Relaxed crystal structures

WNi6Ge (P4/mmm), relaxed in r2SCAN:
{"group": "P4/mmm", "cell": {"a": 3.548, "c": 7.24}, "sites": [["Ge", "1a", 0, 0, 0], ["W", "1d", 0.5, 0.5, 0.5], ["Ni", "1b", 0, 0, 0.5], ["Ni", "1c", 0.5, 0.5, 0], ["Ni", "4i", 0, 0.5, 0.2528]]}

WNi6Sn (P-3m1), relaxed in r2SCAN:
{"group": "P-3m1", "cell": {"a": 5.124, "c": 8.479}, "sites": [["Sn", "2d", "1/3", "2/3", 0.1198], ["W", "2d", "1/3", "2/3", 0.6257], ["Ni", "6i", 0.8368, 0.1632, 0.1365], ["Ni", "6i", 0.8361, 0.1639, 0.6179]]}

WNi6Sb (P21/m), relaxed in r2SCAN:
{"group": "P2_1/m", "cell": {"a": 4.445, "b": 5.125, "c": 8.474, "beta": 90.17}, "sites": [["Sb", "2e", 0.3301, 0.25, 0.1243], ["Ni", "2e", 0.3276, 0.75, 0.1355], ["Ni", "4f", 0.834, -0.0054, 0.1339], ["W", "2e", 0.3417, 0.25, 0.6215], ["Ni", "2e", 0.3312, 0.75, 0.6236], ["Ni", "4f", 0.8379, 0.0034, 0.6175]]}

WNi6Sn (P21/m), relaxed in r2SCAN:
{"group": "P2_1/m", "cell": {"a": 4.454, "b": 5.139, "c": 8.421, "beta": 89.93}, "sites": [["Sn", "2e", 0.3319, 0.25, 0.1236], ["Ni", "2e", 0.3223, 0.75, 0.1349], ["Ni", "4f", 0.8343, -0.0054, 0.1343], ["W", "2e", 0.3409, 0.25, 0.6234], ["Ni", "2e", 0.3251, 0.75, 0.622], ["Ni", "4f", 0.8362, 0.0037, 0.6173]]}

WNi6Sb (P-3m1), relaxed in r2SCAN:
{"group": "P-3m1", "cell": {"a": 5.114, "c": 8.539}, "sites": [["Sb", "2d", "1/3", "2/3", 0.1208], ["W", "2d", "1/3", "2/3", 0.6216], ["Ni", "6i", 0.8354, 0.1646, 0.1365], ["Ni", "6i", 0.8364, 0.1636, 0.6192]]}

W2Ni15AlSb2 (R-3m), relaxed in r2SCAN:
{"group": "R-3m", "cell": {"a": 5.094, "c": 31.659}, "sites": [["Al", "3a", 0, 0, 0], ["Ni", "9e", 0.5, 0, 0], ["Sb", "6c", 0, 0, 0.1327], ["W", "6c", 0, 0, 0.267], ["Ni", "18h", 0.4979, 0.5021, 0.1306], ["Ni", "18h", 0.4955, 0.5045, 0.2697]]}

WNi8Sb (R-3m), relaxed in r2SCAN:
{"group": "R-3m", "cell": {"a": 5.083, "c": 31.634}, "sites": [["Ni", "3a", 0, 0, 0], ["Ni", "9e", 0.5, 0, 0], ["Sb", "6c", 0, 0, 0.1331], ["W", "6c", 0, 0, 0.2676], ["Ni", "18h", 0.4979, 0.5021, 0.1302], ["Ni", "18h", 0.4969, 0.5031, 0.2699]]}

W2Ni15GaSb2 (R-3m), relaxed in r2SCAN:
{"group": "R-3m", "cell": {"a": 5.099, "c": 31.656}, "sites": [["Ga", "3a", 0, 0, 0], ["Ni", "9e", 0.5, 0, 0], ["Sb", "6c", 0, 0, 0.1327], ["W", "6c", 0, 0, 0.2667], ["Ni", "18h", 0.4979, 0.5021, 0.1306], ["Ni", "18h", 0.4955, 0.5045, 0.2696]]}

WNi6In (P-3m1), relaxed in r2SCAN:
{"group": "P-3m1", "cell": {"a": 5.138, "c": 8.434}, "sites": [["In", "2d", "1/3", "2/3", 0.1177], ["W", "2d", "1/3", "2/3", 0.6285], ["Ni", "6i", 0.839, 0.161, 0.1379], ["Ni", "6i", 0.8362, 0.1638, 0.6171]]}

WNi6Sn (Pmm2), relaxed in r2SCAN:
{"group": "Pmm2", "cell": {"a": 5.127, "b": 4.209, "c": 4.459}, "sites": [["Sn", "1a", 0, 0, 0.333], ["Ni", "1c", 0.5, 0, 0.3288], ["Ni", "2e", 0.2586, 0, 0.8305], ["W", "1d", 0.5, 0.5, 0.6598], ["Ni", "1b", 0, 0.5, 0.6813], ["Ni", "2f", 0.2566, 0.5, 0.155]]}

WNi6Sn (Pmmn), relaxed in r2SCAN:
{"group": "Pmmn", "origin": 2, "cell": {"a": 4.226, "b": 5.109, "c": 8.933}, "sites": [["W", "2a", 0.25, 0.25, 0.0779], ["Ni", "2a", 0.25, 0.25, 0.5964], ["Ni", "2b", 0.25, 0.75, 0.0828], ["Ni", "4e", 0.25, 0.0033, 0.8406], ["Ni", "4e", 0.25, 0.5031, 0.3192], ["Sn", "2b", 0.25, 0.75, 0.5803]]}
